Relaxed surfaces of Ti2O (P-3m1)

Miller indices refer to the conventional cell with roughly a = 3.0 Å, c = 4.8 Å. A slab's termination, or an adsorbate's site, needn't be the most stable one. Unless it was free, the lattice is the bulk crystal's, which may come from another functional.

A (11-23) slab (10 O and 20 Ti atoms), relaxed in r2SCAN:
30
Lattice="5.1124 0 0 2.5562 6.5396 0 0 0 24.8957" pbc="T T F"
Ti 1.776 0.922 7.509
O 5.257 5.718 7.551
Ti 5.968 3.763 7.952
Ti 6.872 6.498 8.489
O 2.53 4.564 8.636
Ti 3.373 2.631 8.869
Ti 4.261 5.432 9.422
O 5.124 3.518 9.783
Ti 0.85 1.604 9.963
Ti 6.808 4.493 10.62
O 2.557 2.549 10.827
Ti 3.386 0.583 11.011
Ti 4.261 3.495 11.673
O 5.102 1.541 11.919
Ti 3.4 6.134 12.086
Ti 1.712 2.494 12.81
O 2.567 0.548 12.977
Ti 5.964 5.133 13.223
Ti 4.282 1.506 13.885
O 2.556 6.079 14.069
Ti 3.417 4.135 14.276
Ti 1.707 0.485 14.932
O 5.101 5.11 15.113
Ti 5.964 3.196 15.473
Ti 6.852 5.996 16.027
O 2.582 4.064 16.259
Ti 3.353 2.13 16.407
Ti 4.257 4.865 16.943
O 4.968 2.91 17.345
Ti 0.78 1.166 17.386

A (12-33) slab (13 O and 26 Ti atoms), relaxed in r2SCAN:
39
Lattice="5.6459 0 0 0.7716 7.7712 0 0 0 25.5039" pbc="T T F"
Ti 4.582 6.963 7.567
O 5.474 0.196 7.779
Ti 1.769 0.965 8.305
Ti 4.555 1.891 8.302
O 0.709 2.819 8.552
Ti 2.551 3.683 9.094
Ti 5.33 4.592 9.06
O 1.501 5.453 9.478
Ti 3.34 6.374 9.834
Ti 6.133 7.247 9.816
O 1.545 0.43 10.263
Ti 3.42 1.331 10.703
Ti 0.465 2.211 10.685
O 2.323 3.141 11.094
Ti 4.189 4.067 11.506
Ti 1.228 4.943 11.514
O 3.084 5.86 11.945
Ti 4.948 6.778 12.338
Ti 1.987 7.653 12.312
O 3.086 0.815 12.752
Ti 4.957 1.747 13.192
Ti 1.996 2.622 13.166
O 3.86 3.541 13.559
Ti 5.716 4.458 13.99
Ti 2.755 5.334 13.998
O 4.621 6.259 14.41
Ti 2.752 0.298 14.801
Ti 0.833 7.19 14.819
O 4.627 1.199 15.241
Ti 0.811 2.154 15.688
Ti 3.604 3.026 15.67
O 5.443 3.947 16.026
Ti 1.614 4.809 16.444
Ti 4.393 5.718 16.41
O 6.235 6.582 16.952
Ti 4.403 0.665 17.199
Ti 2.389 7.51 17.202
O 0.699 1.433 17.725
Ti 2.362 2.437 17.937

A (02-21) slab (20 O and 40 Ti atoms), relaxed in r2SCAN:
60
Lattice="5.9033 0 0 -1.4758 9.9595 0 0 0 27.053" pbc="T T F"
O 0.001 0.265 7.437
Ti 1.476 1.373 7.924
Ti 4.428 1.371 7.925
Ti 0.003 3.792 8.215
Ti 2.952 3.842 8.159
O 4.437 5.242 8.41
O 1.47 5.259 8.431
Ti -0.022 6.595 9.111
Ti 2.975 6.597 9.113
Ti 4.429 9.084 9.142
Ti 1.477 9.134 9.413
O 1.464 0.63 9.834
O 4.44 0.632 9.833
Ti 2.951 2.108 10.315
Ti 0 2.094 10.357
Ti 1.477 4.511 10.567
Ti 4.429 4.528 10.559
O 0.011 5.963 11.084
O 2.943 5.961 11.084
Ti 1.475 7.45 11.547
Ti 4.428 7.454 11.523
Ti -0.009 9.811 11.799
Ti 2.961 9.81 11.799
O -0.002 1.306 12.302
O 2.954 1.315 12.298
Ti 1.478 2.781 12.782
Ti 4.424 2.789 12.783
Ti 0.002 5.149 13.038
Ti 2.952 5.151 13.038
O 1.475 6.616 13.532
O 4.428 6.624 13.521
Ti -0.002 8.091 14.015
Ti 2.951 8.089 14.015
Ti -0.003 0.499 14.271
Ti 2.956 0.491 14.27
O 1.478 1.974 14.751
O 4.425 1.966 14.755
Ti 0.009 3.429 15.254
Ti 2.942 3.43 15.254
Ti 1.476 5.786 15.53
Ti 4.428 5.79 15.506
O -0.011 7.277 15.969
O 2.961 7.279 15.969
Ti 1.475 8.712 16.494
Ti 4.427 8.729 16.486
Ti 1.476 1.187 16.696
Ti 4.429 1.172 16.738
O 2.94 2.649 17.219
O 0.012 2.651 17.219
Ti 4.426 4.106 17.64
Ti 1.475 4.156 17.911
Ti 0.022 6.645 17.942
Ti 2.929 6.643 17.94
O 1.467 7.998 18.642
O 4.434 7.981 18.622
Ti -0.003 9.448 18.838
Ti 2.951 9.398 18.894
Ti 0 1.908 19.129
Ti 2.951 1.91 19.128
O 1.475 3.016 19.616

A (12-33) slab (13 O and 26 Ti atoms), relaxed in r2SCAN with the first 15 atoms held:
39
Lattice="5.6459 0 0 0.7716 7.7712 0 0 0 25.0679" pbc="T T F"
O 2.315 3.134 10.661
Ti 4.189 4.069 11.097
Ti 1.212 4.925 11.052
O 3.086 5.86 11.488
Ti 4.961 6.795 11.924
Ti 1.983 7.651 11.88
O 3.086 0.815 12.316
Ti 1.983 2.606 12.708
Ti 4.961 1.75 12.752
O 3.858 3.541 13.144
Ti 2.755 5.332 13.535
Ti 5.732 4.476 13.58
O 4.629 6.267 13.971
Ti 2.755 0.287 14.363
Ti 0.858 7.202 14.407
O 5.641 0.267 7.429
Ti 4.537 1.803 7.803
Ti 1.648 1.173 7.956
O 0.631 2.875 8.012
Ti 2.485 3.675 8.7
Ti 5.317 4.521 8.68
O 1.495 5.477 8.94
Ti 6.032 7.24 9.227
Ti 3.348 6.344 9.505
O 1.528 0.384 9.848
Ti 0.486 2.179 10.213
Ti 3.419 1.322 10.254
O 4.622 1.199 14.751
Ti 3.542 3.015 15.148
Ti 0.817 2.175 15.242
O 5.412 3.952 15.575
Ti 4.387 5.75 16.025
Ti 1.624 4.859 16.131
O 6.224 6.663 16.517
Ti 4.449 0.716 16.746
Ti 2.375 7.621 16.797
O 0.644 1.566 17.421
Ti 2.442 2.525 17.533
Ti 5.18 3.267 17.49

A (10-12) slab (9 O and 18 Ti atoms), relaxed in r2SCAN:
27
Lattice="2.9517 0 0 0 7.0215 0 0 0 29.1694" pbc="T T F"
Ti 1.476 0.17 7.46
O 1.476 5.233 7.632
Ti 1.476 3.155 7.883
Ti 0 5.367 9.079
O 0 3.279 9.35
Ti 0 1.176 9.533
Ti 1.476 3.557 10.843
O 1.476 1.434 11.076
Ti 1.476 6.334 11.3
Ti 0 1.706 12.616
O 0 6.603 12.829
Ti 0 4.474 13.062
Ti 1.476 6.864 14.361
O 1.476 4.737 14.585
Ti 1.476 2.61 14.808
Ti 0 5 16.107
O 0 2.871 16.34
Ti 0 0.746 16.554
Ti 1.476 3.14 17.869
O 1.476 1.018 18.093
Ti 1.476 5.917 18.326
Ti 0 1.277 19.637
O 0 6.195 19.819
Ti 0 4.107 20.09
Ti 1.476 6.318 21.286
O 1.476 4.24 21.538
Ti 1.476 2.282 21.709

A (11-22) slab (10 O and 20 Ti atoms), relaxed in r2SCAN:
30
Lattice="5.1124 0 0 0 5.6459 0 0 0 27.186" pbc="T T F"
Ti 1.803 1.022 7.582
O 2.748 5.008 7.98
Ti 3.419 3.035 8.549
Ti 4.357 0.316 8.71
O 5.106 4.143 9.263
Ti 0.855 2.308 9.721
Ti 1.726 5.162 9.87
O 2.593 3.327 10.415
Ti 3.414 1.468 11.007
Ti 4.285 4.426 11.175
O 0.007 2.561 11.722
Ti 0.848 0.696 12.26
Ti 1.72 3.648 12.395
O 2.557 1.79 12.964
Ti 3.4 5.571 13.531
Ti 4.268 2.88 13.655
O 5.112 1.014 14.222
Ti 0.836 4.802 14.791
Ti 1.708 2.108 14.926
O 2.549 0.244 15.464
Ti 3.384 4.025 16.011
Ti 4.255 1.337 16.179
O 5.075 5.123 16.771
Ti 0.831 3.289 17.316
Ti 1.701 0.497 17.466
O 2.563 4.307 17.923
Ti 3.312 2.489 18.476
Ti 4.25 5.415 18.638
O 4.92 3.443 19.206
Ti 0.754 1.783 19.604

A (21-34) slab (14 O and 28 Ti atoms), relaxed in r2SCAN:
42
Lattice="7.0215 0 0 3.299 6.8651 0 0 0 25.3845" pbc="T T F"
Ti 4.694 5.678 7.565
O 3.441 4.217 7.835
Ti 6.633 0.957 8.248
Ti 1.92 2.887 8.414
O 8.515 6.492 8.646
Ti 4.81 3.183 8.938
Ti 6.967 5.129 8.979
O 3.32 1.819 9.351
Ti 2.892 5.339 9.586
Ti 1.836 0.36 9.704
O 8.447 3.932 10.082
Ti 4.775 0.69 10.366
Ti 6.98 2.502 10.499
O 6.597 6.105 10.784
Ti 2.93 2.856 11.16
Ti 5.093 4.666 11.221
O 1.434 1.417 11.593
Ti 8.093 5.009 11.849
Ti 10.258 6.825 11.958
O 6.592 3.582 12.331
Ti 2.934 0.317 12.627
Ti 5.101 2.136 12.757
O 4.743 5.736 13.053
Ti 8.099 2.494 13.427
Ti 3.242 4.31 13.535
O 6.602 1.037 13.791
Ti 6.242 4.653 14.164
Ti 8.405 6.462 14.225
O 4.738 3.214 14.601
Ti 4.355 6.817 14.886
Ti 3.261 1.763 15.018
O 2.888 5.387 15.302
Ti 6.2 2.094 15.68
Ti 8.443 3.979 15.798
O 4.716 0.634 16.033
Ti 4.368 4.189 16.406
Ti 6.525 6.136 16.447
O 2.82 2.826 16.739
Ti 9.415 6.432 16.971
Ti 1.403 1.497 17.136
O 7.894 5.102 17.549
Ti 6.641 3.641 17.819

A (12-32) slab (24 O and 48 Ti atoms), relaxed in r2SCAN:
72
Lattice="5.6459 0 0 -0.5266 14.3473 0 0 0 25.4592" pbc="T T F"
O 5.471 0.234 7.429
Ti 3.807 1.135 7.669
Ti 0.739 8.155 7.689
Ti 0.984 1.673 8.13
O 4.79 2.797 8.186
Ti 3.616 8.951 8.192
O 1.735 9.87 8.176
Ti 2.984 3.763 8.539
Ti -0.085 10.82 8.551
Ti 0.227 4.397 8.989
Ti 2.795 11.516 9.044
O 4.021 5.399 9.146
O 0.961 12.515 9.109
Ti 4.789 13.566 9.146
Ti 2.229 6.487 9.312
Ti 5.154 7.058 9.787
Ti 2.096 14.213 9.77
O 0.776 0.927 10.012
O 3.345 8.119 10.07
Ti 4.566 1.961 10.243
Ti 1.484 9.121 10.256
Ti 1.875 2.634 10.752
Ti 4.433 9.792 10.82
O 0.002 3.658 10.922
O 2.56 10.823 10.971
Ti 3.781 4.674 11.144
Ti 0.678 11.822 11.132
Ti 1.108 5.352 11.608
Ti 3.676 12.515 11.634
O 1.783 13.514 11.822
O 4.876 6.349 11.859
Ti 0.442 0.179 11.956
Ti 3.015 7.367 12.033
Ti 3.414 0.848 12.525
Ti 0.33 8.023 12.547
O 1.54 1.878 12.695
O 4.106 9.053 12.764
Ti 5.316 2.908 12.912
Ti 2.232 10.082 12.934
Ti 2.631 3.563 13.426
Ti 5.204 10.752 13.503
O 0.77 4.581 13.6
O 3.336 11.764 13.637
Ti 1.444 12.762 13.826
Ti 4.537 5.578 13.851
Ti 1.865 6.256 14.315
Ti 4.441 13.456 14.327
O 3.086 0.107 14.488
O -0.002 7.273 14.537
Ti 1.213 1.138 14.639
Ti 3.771 8.296 14.707
Ti 4.162 1.809 15.204
Ti 1.08 8.969 15.217
O 2.301 2.812 15.389
O 4.869 10.004 15.447
Ti 0.492 3.872 15.672
Ti 3.024 11.065 15.69
Ti 3.417 4.444 16.147
O 1.625 5.532 16.313
Ti 0.33 11.712 16.313
O 4.158 12.763 16.35
Ti 2.325 13.762 16.415
Ti -0.227 6.533 16.47
Ti 0.085 0.11 16.908
Ti 2.662 7.167 16.92
O 3.911 1.06 17.283
Ti 2.03 1.979 17.268
O 0.856 8.133 17.273
Ti 4.662 9.258 17.329
Ti 4.907 2.775 17.77
Ti 1.839 9.795 17.79
O 0.175 10.696 18.031

A (20-25) slab (28 O and 56 Ti atoms), relaxed in r2SCAN:
84
Lattice="5.9033 0 0 1.4758 16.0004 0 0 0 25.4647" pbc="T T F"
Ti 1.475 0.108 7.457
Ti 4.429 0.235 7.541
O 2.952 14.228 7.511
Ti 1.468 2.936 8.249
Ti 4.435 2.907 8.249
O 1.474 5.006 8.2
O 4.428 5.009 8.211
Ti 1.428 6.967 8.23
Ti 4.474 6.968 8.231
Ti 1.508 13.936 8.799
Ti 4.395 13.936 8.799
Ti 1.364 9.874 8.933
Ti 4.539 9.873 8.933
O 1.48 11.899 8.938
O 4.423 11.9 8.938
Ti 2.944 0.76 9.667
Ti 5.912 0.756 9.669
O 2.957 2.883 9.711
O 5.897 2.876 9.719
Ti 2.952 4.993 9.663
Ti 5.903 4.986 9.665
Ti 5.904 7.736 10.435
Ti 2.951 7.773 10.368
O 2.953 9.882 10.398
Ti 2.952 12 10.401
Ti 5.903 12.014 10.378
O 5.903 9.867 10.457
Ti 2.952 14.705 11.147
Ti 5.903 14.706 11.129
O 1.476 0.84 11.223
O 4.428 0.846 11.215
Ti 1.476 2.988 11.213
Ti 4.427 2.986 11.219
Ti 1.475 9.969 11.942
Ti 4.429 9.969 11.945
Ti 1.478 5.706 11.96
Ti 4.425 5.709 11.956
O 1.484 7.834 11.956
O 4.419 7.837 11.954
Ti 1.475 12.685 12.689
Ti 4.428 12.686 12.688
O 1.473 14.812 12.732
O 4.43 14.812 12.732
Ti 2.952 0.939 12.776
Ti 5.903 0.938 12.776
Ti 2.953 3.655 13.522
Ti 5.902 3.654 13.52
O 2.944 5.79 13.509
O 5.912 5.787 13.511
Ti 2.95 7.917 13.504
Ti 5.906 7.915 13.509
Ti 5.904 10.638 14.246
O 2.952 12.783 14.242
O 5.903 12.778 14.249
Ti 2.951 10.636 14.252
Ti 2.952 14.919 14.318
Ti 5.903 14.918 14.336
O 4.428 3.757 15.007
Ti 4.427 5.887 15.03
Ti 1.476 1.624 15.064
Ti 4.428 1.61 15.086
O 1.475 3.742 15.067
Ti 1.476 5.851 15.097
O 4.433 10.748 15.746
Ti 1.476 8.631 15.802
Ti 4.428 8.638 15.8
O 1.47 10.74 15.754
Ti 1.484 12.863 15.798
Ti 4.419 12.868 15.795
O 2.947 1.725 16.527
O 5.908 1.724 16.527
Ti 3.063 3.749 16.532
Ti 5.792 3.75 16.531
Ti 1.508 15.688 16.666
Ti 4.396 15.688 16.666
Ti 3 6.656 17.235
Ti 5.857 6.655 17.234
Ti 2.959 10.688 17.216
Ti 5.895 10.717 17.216
O 2.953 8.618 17.264
O 5.903 8.615 17.254
Ti 5.902 13.388 17.924
Ti 2.953 13.516 18.008
O 2.952 15.396 17.954

A (12-32) slab (12 O and 24 Ti atoms), relaxed in r2SCAN with the first 14 atoms held:
36
Lattice="5.6459 0 0 2.5597 7.1737 0 0 0 25.2759" pbc="T T F"
Ti 1.875 2.628 10.753
O 5.646 3.643 10.936
Ti 3.771 4.659 11.12
Ti 6.749 5.332 11.65
O 4.874 6.348 11.833
Ti 0.44 0.189 12.016
Ti 3.418 0.863 12.546
O 1.543 1.878 12.73
Ti 5.314 2.894 12.913
Ti 2.646 3.567 13.443
O 6.417 4.583 13.626
Ti 4.543 5.598 13.809
Ti 7.521 6.272 14.34
O 3.086 0.113 14.523
O 5.479 0.218 7.44
Ti 3.81 1.114 7.667
Ti 0.983 1.66 8.139
O 4.798 2.771 8.18
Ti 2.982 3.72 8.545
Ti 5.88 4.358 9.017
O 4.043 5.375 9.122
Ti 7.866 6.421 9.183
Ti 5.18 7.054 9.784
O 0.78 0.924 10.037
Ti 4.571 1.956 10.255
Ti 1.216 1.131 14.678
Ti 4.171 1.818 15.226
O 2.308 2.82 15.407
Ti 6.138 3.896 15.674
Ti 3.414 4.476 16.164
O 7.272 5.568 16.336
Ti 5.415 6.559 16.445
Ti 0.086 0.071 16.945
O 3.919 1.047 17.285
Ti 2.027 1.972 17.28
Ti 4.92 2.766 17.771

A (11-24) slab (12 O and 24 Ti atoms), relaxed in r2SCAN with the first 15 atoms held:
36
Lattice="5.1124 0 0 0 7.6167 0 0 0 25.8205" pbc="T T F"
Ti 3.408 7.553 10.94
O 2.556 1.897 11.01
Ti 1.704 3.859 11.08
O 0 0.754 11.943
Ti 0.852 6.409 11.872
Ti 4.26 2.715 12.013
Ti 3.408 5.265 12.805
Ti 1.704 1.571 12.945
O 2.556 7.226 12.875
Ti 0.852 4.121 13.737
O 0 6.082 13.808
Ti 4.26 0.427 13.878
Ti 3.408 2.977 14.67
O 2.556 4.939 14.74
Ti 1.704 6.9 14.811
Ti 1.69 0.947 7.514
Ti 0.894 3.47 8.343
O 0.088 5.405 8.26
Ti 4.344 7.209 8.297
Ti 3.358 2.208 9.084
O 2.554 4.187 9.144
Ti 1.744 6.157 9.191
Ti 0.832 1.089 10.037
O 5.112 3.036 10.104
Ti 4.257 4.987 10.08
Ti 0.842 1.853 15.649
O 0.007 3.807 15.63
Ti 4.281 5.753 15.731
Ti 3.359 0.679 16.604
O 2.548 2.653 16.614
Ti 1.764 4.608 16.658
Ti 4.239 3.296 17.37
O 5.048 1.441 17.496
Ti 0.826 7.267 17.47
Ti 3.405 5.958 18.264
O 2.513 7.598 18.337

A (11-20) slab (20 O and 40 Ti atoms), relaxed in r2SCAN:
60
Lattice="7.0215 0 0 0.4234 7.0087 0 0 0 29.4583" pbc="T T F"
O 0 0 7.292
Ti 0.312 1.965 7.485
Ti 7.132 5.044 7.485
O 1.806 1.785 8.78
O 5.639 5.224 8.78
Ti 5.612 0.296 8.881
Ti 5.354 3.182 8.887
Ti 2.091 3.827 8.887
Ti 1.832 6.713 8.881
Ti 3.339 1.41 10.171
O 3.722 3.504 10.209
Ti 4.106 5.599 10.171
O 0 0 10.371
Ti 0.357 2.095 10.359
Ti 7.088 4.913 10.359
Ti 5.49 0.366 11.786
O 1.866 1.747 11.79
Ti 5.202 3.166 11.769
Ti 2.242 3.842 11.769
O 5.579 5.262 11.79
Ti 1.955 6.642 11.786
Ti 3.364 1.396 13.238
Ti 4.081 5.613 13.238
O 0 0 13.26
Ti 0.344 2.117 13.26
O 3.722 3.504 13.253
Ti 7.1 4.891 13.26
Ti 5.504 0.362 14.729
O 1.858 1.75 14.729
Ti 5.225 3.146 14.729
Ti 2.22 3.863 14.729
O 5.587 5.259 14.729
Ti 1.941 6.647 14.729
O 0 0 16.198
Ti 3.364 1.396 16.22
Ti 0.344 2.117 16.199
O 3.722 3.504 16.206
Ti 7.1 4.891 16.199
Ti 4.081 5.613 16.22
Ti 5.49 0.366 17.673
O 1.866 1.747 17.669
Ti 5.202 3.166 17.689
Ti 2.242 3.842 17.689
O 5.579 5.262 17.669
Ti 1.955 6.642 17.673
O 0 0 19.087
Ti 0.357 2.095 19.099
Ti 7.088 4.913 19.099
O 3.722 3.504 19.249
Ti 3.339 1.41 19.288
Ti 4.106 5.599 19.288
Ti 5.612 0.296 20.577
Ti 5.354 3.182 20.571
Ti 2.091 3.827 20.571
Ti 1.832 6.713 20.577
O 1.806 1.785 20.679
O 5.639 5.224 20.679
Ti 0.312 1.965 21.973
Ti 7.132 5.044 21.973
O 0 0 22.166

A (11-24) slab (24 O and 48 Ti atoms), relaxed in r2SCAN:
72
Lattice="5.1124 0 0 0 15.2333 0 0 0 25.8908" pbc="T T F"
O 0.048 0.381 7.468
Ti 4.265 2.022 7.555
Ti 4.247 9.703 7.598
Ti 1.734 0.697 8.338
O 2.638 6.577 8.308
O 2.622 14.125 8.334
Ti 3.425 4.687 8.442
Ti 1.787 8.373 8.381
Ti 3.438 12.217 8.412
Ti 0.794 3.375 9.163
O 5.106 5.347 9.209
Ti 0.79 10.969 9.164
O 5.102 12.921 9.219
Ti 4.304 14.904 9.195
Ti 4.299 7.313 9.269
Ti 3.387 2.224 10.082
Ti 1.702 6.116 10.134
Ti 3.383 9.854 10.126
O 2.551 4.169 10.187
O 2.563 11.804 10.176
Ti 1.705 13.748 10.166
Ti 0.848 1.069 10.99
Ti 0.847 8.688 11.009
O 5.102 3.036 11.081
O 5.107 10.659 11.09
Ti 4.251 5.013 11.16
Ti 4.261 12.638 11.17
Ti 3.396 7.554 11.934
Ti 3.407 15.17 11.912
O 2.545 1.894 12.014
O 2.536 9.507 12.04
Ti 1.701 3.859 12.06
Ti 1.703 11.471 12.063
O 0.003 0.754 12.935
Ti 0.853 6.417 12.859
Ti 0.858 14.035 12.86
Ti 4.26 2.707 13.031
O 5.11 8.37 12.956
Ti 4.254 10.322 13.031
Ti 3.411 5.264 13.831
Ti 3.409 12.886 13.828
O 2.567 7.23 13.877
O 2.577 14.85 13.851
Ti 1.716 1.57 13.957
Ti 1.705 9.187 13.979
Ti 0.861 4.111 14.731
Ti 0.851 11.719 14.721
O 0.011 6.087 14.81
O 0.006 13.698 14.8
Ti 4.265 0.435 14.882
Ti 4.264 8.055 14.901
O 2.561 4.954 15.704
Ti 3.407 10.609 15.725
O 2.55 12.554 15.715
Ti 3.411 3.008 15.757
Ti 1.726 6.9 15.809
Ti 1.729 14.503 15.765
Ti 0.813 1.811 16.622
O 0.006 3.777 16.682
Ti 4.318 5.748 16.728
Ti 0.808 9.453 16.696
O 0.01 11.436 16.671
Ti 4.322 13.388 16.726
Ti 1.687 4.437 17.448
Ti 3.326 0.751 17.51
Ti 1.675 12.14 17.479
O 2.474 2.547 17.583
Ti 3.379 8.426 17.553
O 2.49 10.232 17.557
Ti 0.847 7.102 18.336
Ti 0.866 14.654 18.293
O 5.065 8.743 18.423

A (20-23) slab (11 O and 22 Ti atoms), relaxed in r2SCAN:
33
Lattice="2.9517 0 0 1.4758 12.3071 0 0 0 25.7498" pbc="T T F"
Ti 1.476 0.261 7.583
O 2.952 10.671 7.96
Ti 2.952 5.76 8.472
Ti 2.952 8.733 8.491
O 2.952 3.872 8.98
Ti 2.952 1.818 9.265
Ti 1.476 11.09 9.42
O 1.476 9.067 9.941
Ti 1.476 4.204 10.383
Ti 1.476 7.029 10.399
O 1.476 2.174 10.844
Ti 1.476 0.143 11.334
Ti 2.952 9.583 11.386
O 2.952 7.517 11.885
Ti 2.952 2.617 12.359
Ti 2.952 5.456 12.393
O 2.952 0.579 12.875
Ti 1.476 8.009 13.357
Ti 1.476 10.848 13.391
O 1.476 5.948 13.865
Ti 1.476 1.015 14.416
Ti 1.476 3.881 14.364
O 2.952 11.291 14.906
Ti 2.952 6.436 15.351
Ti 2.952 9.26 15.367
O 2.952 4.398 15.809
Ti 2.952 2.374 16.33
Ti 1.476 11.646 16.484
O 1.476 9.593 16.77
Ti 1.476 4.732 17.259
Ti 1.476 7.705 17.278
O 1.476 2.793 17.789
Ti 1.476 0.896 18.167

A (21-34) slab (28 O and 56 Ti atoms), relaxed in r2SCAN:
84
Lattice="7.6167 0 0 1.5342 12.6573 0 0 0 25.2469" pbc="T T F"
O 8.917 12.519 7.449
Ti 3.073 1.939 7.818
Ti 7.647 8.229 7.838
Ti 5.715 0.719 7.947
Ti 2.59 7.041 7.995
O 1.2 2.537 8.122
O 5.793 8.826 8.151
Ti 8.824 10.842 8.398
Ti 4.237 4.526 8.522
Ti 6.903 3.199 8.616
Ti 3.882 9.469 8.594
O 2.315 5.23 8.847
O 6.883 11.573 8.906
Ti 0.784 0.721 8.982
Ti 5.332 7.075 9.125
Ti 7.971 5.982 9.346
Ti 4.948 12.374 9.317
O 6.462 1.5 9.671
O 3.407 7.832 9.694
Ti 1.933 3.438 9.863
Ti 6.545 9.764 9.866
Ti 4.514 2.285 10.093
Ti 1.466 8.589 10.106
O 7.614 4.115 10.344
O 4.586 10.46 10.323
Ti 3.103 6.028 10.688
Ti 7.696 12.351 10.692
Ti 5.685 4.861 10.819
Ti 2.645 11.201 10.754
O 4.187 0.425 11.11
O 1.128 6.747 11.136
Ti 7.295 2.291 11.384
Ti 4.25 8.642 11.401
Ti 2.199 1.166 11.532
Ti 6.771 7.484 11.536
O 5.334 3.033 11.904
O 2.297 9.38 11.892
Ti 0.799 4.908 12.148
Ti 5.383 11.236 12.146
Ti 3.366 3.77 12.306
Ti 7.945 10.091 12.305
O 6.473 5.648 12.65
O 3.431 11.971 12.597
Ti 5.005 1.192 12.941
Ti 1.959 7.528 12.942
Ti 7.571 0.054 13.099
Ti 4.522 6.383 13.101
O 3.036 1.928 13.343
O 7.608 8.239 13.355
Ti 6.171 3.796 13.715
Ti 3.133 10.135 13.711
Ti 5.655 8.978 13.846
Ti 1.075 2.671 13.863
O 4.183 4.536 14.137
O 8.776 10.872 14.111
Ti 2.685 0.1 14.428
Ti 7.259 6.418 14.493
Ti 2.209 5.268 14.555
Ti 6.802 11.591 14.559
O 0.756 0.847 14.902
O 5.318 7.159 14.924
Ti 8.439 9.03 15.141
Ti 3.856 2.677 15.154
Ti 6.437 1.523 15.384
Ti 3.36 7.856 15.381
O 1.908 3.462 15.576
O 6.497 9.787 15.553
Ti 4.957 5.245 15.93
Ti 1.933 11.637 15.901
Ti 4.573 10.544 16.121
Ti 7.586 4.241 16.265
O 3.022 6.046 16.341
O 7.589 12.39 16.4
Ti 1.467 1.763 16.631
Ti 4.133 0.435 16.725
Ti 6.022 8.151 16.653
Ti 1.081 6.777 16.849
O 7.17 2.425 17.125
O 4.112 8.793 17.096
Ti 2.655 4.243 17.3
Ti 7.315 10.578 17.252
Ti 5.298 3.023 17.429
Ti 2.257 9.39 17.409
O 0.987 5.101 17.797

A (21-33) slab (13 O and 26 Ti atoms), relaxed in r2SCAN:
39
Lattice="5.6459 0 0 -0.7716 7.7712 0 0 0 26.0557" pbc="T T F"
Ti 0.195 6.122 7.619
O 4.183 5.263 8.169
Ti 0.286 1.009 8.362
Ti 2.221 4.724 8.809
O 4.2 0.382 8.999
Ti 5.163 3.812 9.143
Ti 1.591 7.481 9.461
O 3.366 3.159 9.805
Ti 4.39 6.562 9.895
Ti 1.512 2.363 10.35
O 2.541 5.812 10.531
Ti 4.405 1.531 10.712
Ti 0.699 5.107 11.23
O 2.563 0.806 11.367
Ti 3.643 4.258 11.573
Ti 0.72 0.07 12.026
O 1.789 3.542 12.221
Ti 2.869 6.994 12.329
Ti -0.057 2.803 12.878
O 1.017 6.267 13.028
Ti 2.861 1.96 13.178
Ti 4.81 5.54 13.727
O 1.016 1.221 13.835
Ti 2.085 4.693 14.03
Ti 4.807 0.505 14.483
O 0.242 3.957 14.688
Ti 1.334 7.427 14.825
Ti 4.045 3.232 15.344
O -0.508 6.722 15.524
Ti 1.293 2.4 15.706
Ti 3.289 5.972 16.161
O 5.084 1.603 16.25
Ti 0.442 5.053 16.594
Ti 3.288 0.951 16.913
O 4.251 4.381 17.057
Ti 0.584 0.039 17.247
Ti 2.519 3.754 17.694
O 3.496 7.271 17.887
Ti 1.838 6.412 18.436
